Relaxed crystal structures

LiBH4 (F-43m), relaxed in r2SCAN:
{"group": "F-43m", "cell": {"a": 5.721}, "sites": [["B", "4a", 0, 0, 0], ["Li", "4b", 0.5, 0.5, 0.5], ["H", "16e", 0.1221, 0.1221, 0.1221]]}

LiBH4 (F-43m), relaxed in r2SCAN:
{"group": "F-43m", "cell": {"a": 5.837}, "sites": [["B", "4a", 0, 0, 0], ["Li", "4d", 0.75, 0.75, 0.75], ["H", "16e", 0.1198, 0.1198, 0.1198]]}

LiBH4 (F-43m), relaxed in r2SCAN:
{"group": "F-43m", "cell": {"a": 6.89}, "sites": [["B", "4a", 0, 0, 0], ["Li", "4c", 0.25, 0.25, 0.25], ["H", "16e", 0.1014, 0.1014, 0.1014]]}

LiBeH2(BH4) (C2), relaxed in r2SCAN:
{"group": "C2", "cell": {"a": 7.777, "b": 10.377, "c": 4.045, "beta": 143.56}, "sites": [["B", "2a", 0, 0, 0], ["Be", "2a", 0, 0.1877, 0], ["Li", "2b", 0, 0.845, 0.5], ["H", "4c", 0.1785, 0.9386, 0.1252], ["H", "4c", 0.8615, 0.07, 0.5941], ["H", "4c", 0.2001, 0.2477, 0.1134]]}

LiBeH2(BH4) (P1), relaxed in PBE:
{"group": "P1", "cell": {"a": 4.59, "b": 4.401, "c": 6.454, "alpha": 112.38, "beta": 103.31, "gamma": 101.48}, "sites": [["B", "1a", 0.451, 0, 0], ["Li", "1a", 0.2538, 0.622, 0.6001], ["Be", "1a", 0.6005, 0.3261, 0.3296], ["H", "1a", 0.393, 0.2794, 0.085], ["H", "1a", 0.5972, 0.0166, 0.8675], ["H", "1a", 0.2031, 0.7645, 0.9133], ["H", "1a", 0.6272, 0.9729, 0.1676], ["H", "1a", 0.883, 0.5939, 0.4219], ["H", "1a", 0.4149, 0.2903, 0.4671]]}

LiBH4 (P3m1), relaxed in PBE:
{"group": "P3m1", "cell": {"a": 4.126, "c": 5.298}, "sites": [["B", "1b", "1/3", "2/3", 0.5], ["Li", "1c", "2/3", "1/3", 0.5198], ["H", "1b", "1/3", "2/3", 0.2692], ["H", "3d", 0.1738, 0.8262, 0.5832]]}

LiBH4 (I-4), relaxed in PBE:
{"group": "I-4", "cell": {"a": 4.284, "c": 5.685}, "sites": [["B", "2a", 0, 0, 0], ["Li", "2c", 0, 0.5, 0.25], ["H", "8g", 0.1919, 0.136, 0.1224]]}

LiBH4 (I-4), relaxed in r2SCAN:
{"group": "I-4", "cell": {"a": 4.235, "c": 5.627}, "sites": [["B", "2a", 0, 0, 0], ["Li", "2c", 0, 0.5, 0.25], ["H", "8g", 0.1962, 0.1327, 0.1226]]}
